Relaxed structures: Pm-3m CoAl(100) on P-43m Cu3NbSe4(100)

8 cells of CoAl(100) on 2 of Cu3NbSe4(100), with [01-1] along [011]; the film is strained by −0.2% and −0.2% in the plane and +0.3% along its normal. The learned potential PET-MAD placed the film on the substrate, for up to three pairs of terminations. DFT then relaxed up to 6 Å on each side of the interface, with the rest of the substrate held and the rest of the film rigid, and the same atoms of each slab alone.

The interface (40 Al, 40 Co, 24 Cu, 8 Nb and 32 Se atoms), relaxed in r2SCAN+rVV10:
144
Lattice="5.6223 5.6223 0 -5.6223 5.6223 0 0 0 48" pbc="T T F"
Cu 2.804 2.813 6.625
Se -1.383 4.239 7.739
Se 1.382 7.003 7.736
Se 1.373 1.376 7.761
Se -1.377 9.865 7.759
Nb 2.81 8.432 9.071
Nb 2.809 2.81 9.21
Cu -0.012 2.856 9.162
Cu -2.77 5.608 9.16
Cu 2.76 5.633 9.161
Cu 0.01 8.381 9.161
Se 4.21 7.029 10.531
Se 1.406 9.831 10.531
Se 1.393 4.223 10.597
Se -1.401 7.014 10.595
Cu -2.811 2.811 11.953
Cu 2.811 2.811 11.953
Se 1.397 1.397 13.35
Se -1.397 4.226 13.35
Se 4.226 4.226 13.35
Se 1.397 7.019 13.35
Nb -2.811 2.811 14.765
Cu 0 2.811 14.765
Nb 2.811 2.811 14.765
Cu -2.811 5.622 14.765
Cu 2.811 5.622 14.765
Cu 0 8.433 14.765
Se -1.397 1.397 16.179
Se -4.226 4.226 16.179
Se 1.397 4.226 16.179
Se -1.397 7.019 16.179
Cu -2.811 2.811 17.576
Cu 2.811 2.811 17.576
Se 1.397 1.397 18.973
Se -1.397 4.226 18.973
Se 4.226 4.226 18.973
Se 1.397 7.019 18.973
Nb -2.811 2.811 20.387
Cu 0 2.811 20.387
Nb 2.811 2.811 20.387
Cu -2.811 5.622 20.387
Cu 2.811 5.622 20.387
Cu 0 8.433 20.387
Se -1.397 1.397 21.801
Se -4.226 4.226 21.801
Se 1.397 4.226 21.801
Se -1.397 7.019 21.801
Cu -2.773 2.849 23.189
Cu 2.812 2.813 23.175
Se 1.384 1.384 24.519
Se 4.239 4.244 24.519
Se -1.347 4.275 24.526
Se 1.394 7.019 24.569
Cu -0.006 2.797 25.819
Cu -2.823 5.618 25.819
Cu 2.865 5.624 25.857
Cu 0.001 8.494 25.853
Nb 2.811 2.813 26.014
Nb -2.77 2.855 26.062
Cu 1.198 6.825 27.288
Se -1.304 1.306 27.381
Se 1.295 4.147 27.433
Se -4.32 4.322 27.38
Se -1.477 6.92 27.433
Co 2.746 2.75 28.75
Co 2.76 5.561 28.707
Co -0.065 8.387 28.707
Co 2.733 8.357 28.707
Co -0.085 2.751 28.764
Co -2.873 5.54 28.763
Co -0.101 5.524 28.835
Co 5.563 5.566 28.817
Al 1.343 1.345 30.141
Al 4.146 4.149 30.133
Al 1.335 6.96 30.118
Al -1.497 4.128 30.155
Al 1.343 4.146 30.229
Al -1.479 6.968 30.229
Al 4.136 6.964 30.217
Al 1.339 9.762 30.217
Co -0.073 2.741 31.607
Co 2.742 2.746 31.602
Co -2.884 5.552 31.606
Co -0.071 5.554 31.599
Co 2.739 5.557 31.597
Co 5.551 5.554 31.598
Co -0.069 8.364 31.597
Co 2.732 8.357 31.602
Al 1.333 1.336 33.004
Al -1.478 4.147 33.004
Al 1.333 4.149 33.014
Al 4.146 4.15 33.001
Al -1.476 6.958 33.014
Al 1.331 6.957 33.004
Al 4.145 6.957 33.013
Al 1.332 9.77 33.013
Co -0.072 2.742 34.432
Co 2.739 2.742 34.432
Co -2.883 5.553 34.432
Co -0.072 5.553 34.432
Co 2.739 5.553 34.432
Co 5.55 5.553 34.432
Co -0.072 8.364 34.432
Co 2.739 8.364 34.432
Al 1.333 1.336 35.845
Al -1.478 4.148 35.845
Al 1.333 4.148 35.845
Al 4.144 4.148 35.845
Al -1.478 6.959 35.845
Al 1.333 6.959 35.845
Al 4.144 6.959 35.845
Al 1.333 9.77 35.845
Co -0.071 2.742 37.248
Co 2.74 2.742 37.248
Co -2.883 5.553 37.248
Co -0.072 5.553 37.248
Co 2.74 5.553 37.248
Co 5.551 5.553 37.248
Co -0.072 8.364 37.248
Co 2.74 8.364 37.248
Al 1.333 1.336 38.641
Al -1.478 4.147 38.641
Al 1.333 4.147 38.641
Al 4.144 4.147 38.641
Al -1.478 6.958 38.641
Al 1.333 6.958 38.641
Al 4.144 6.958 38.641
Al 1.333 9.77 38.641
Co -0.073 2.742 40.096
Co 2.738 2.742 40.096
Co -2.884 5.553 40.096
Co -0.073 5.553 40.096
Co 2.738 5.553 40.096
Co 5.549 5.553 40.096
Co -0.073 8.364 40.096
Co 2.738 8.364 40.096
Al 1.332 1.338 41.423
Al -1.479 4.149 41.423
Al 1.332 4.149 41.423
Al 4.143 4.149 41.423
Al -1.479 6.96 41.423
Al 1.332 6.96 41.423
Al 4.143 6.96 41.423
Al 1.332 9.771 41.423

The strained slab of Pm-3m CoAl(100) alone (40 Al and 40 Co atoms), relaxed in r2SCAN+rVV10:
80
Lattice="5.6223 5.6223 0 -5.6223 5.6223 0 0 0 25.6" pbc="T T F"
Co -0.076 2.742 6.539
Co 2.73 2.735 6.534
Co -0.084 5.545 6.534
Co -2.885 5.552 6.54
Co 2.738 5.553 6.531
Co 5.553 5.559 6.535
Co -0.075 8.365 6.531
Co 2.743 8.371 6.535
Al 1.331 1.336 7.811
Al -1.481 4.147 7.813
Al 1.332 4.149 7.804
Al 4.141 4.147 7.801
Al -1.479 6.96 7.804
Al 1.33 6.958 7.8
Al 4.141 6.957 7.805
Al 1.329 9.768 7.804
Co -0.074 2.741 9.274
Co 2.737 2.742 9.272
Co -2.886 5.553 9.274
Co -0.074 5.553 9.272
Co 2.736 5.553 9.273
Co 5.547 5.552 9.272
Co -0.075 8.364 9.273
Co 2.736 8.363 9.272
Al 1.331 1.336 10.657
Al -1.48 4.147 10.657
Al 1.331 4.147 10.655
Al 4.142 4.147 10.655
Al -1.48 6.958 10.655
Al 1.331 6.958 10.655
Al 4.142 6.958 10.656
Al 1.331 9.769 10.655
Co -0.075 2.741 12.082
Co 2.736 2.741 12.082
Co -2.886 5.553 12.082
Co -0.075 5.553 12.082
Co 2.736 5.553 12.082
Co 5.548 5.553 12.082
Co -0.075 8.364 12.082
Co 2.736 8.364 12.082
Al 1.331 1.336 13.494
Al -1.48 4.147 13.494
Al 1.331 4.147 13.494
Al 4.142 4.147 13.494
Al -1.48 6.958 13.494
Al 1.331 6.958 13.494
Al 4.142 6.958 13.494
Al 1.331 9.769 13.494
Co -0.074 2.742 14.897
Co 2.737 2.742 14.897
Co -2.885 5.553 14.897
Co -0.074 5.553 14.897
Co 2.737 5.553 14.897
Co 5.548 5.553 14.897
Co -0.074 8.364 14.897
Co 2.737 8.364 14.897
Al 1.33 1.336 16.291
Al -1.481 4.147 16.291
Al 1.33 4.147 16.291
Al 4.142 4.147 16.291
Al -1.481 6.958 16.291
Al 1.33 6.958 16.291
Al 4.142 6.958 16.291
Al 1.33 9.769 16.291
Co -0.075 2.741 17.745
Co 2.736 2.741 17.745
Co -2.886 5.552 17.745
Co -0.075 5.552 17.745
Co 2.736 5.552 17.745
Co 5.547 5.552 17.745
Co -0.075 8.363 17.745
Co 2.736 8.363 17.745
Al 1.329 1.337 19.073
Al -1.482 4.148 19.073
Al 1.329 4.148 19.073
Al 4.141 4.148 19.073
Al -1.482 6.959 19.073
Al 1.329 6.959 19.073
Al 4.141 6.959 19.073
Al 1.329 9.771 19.073
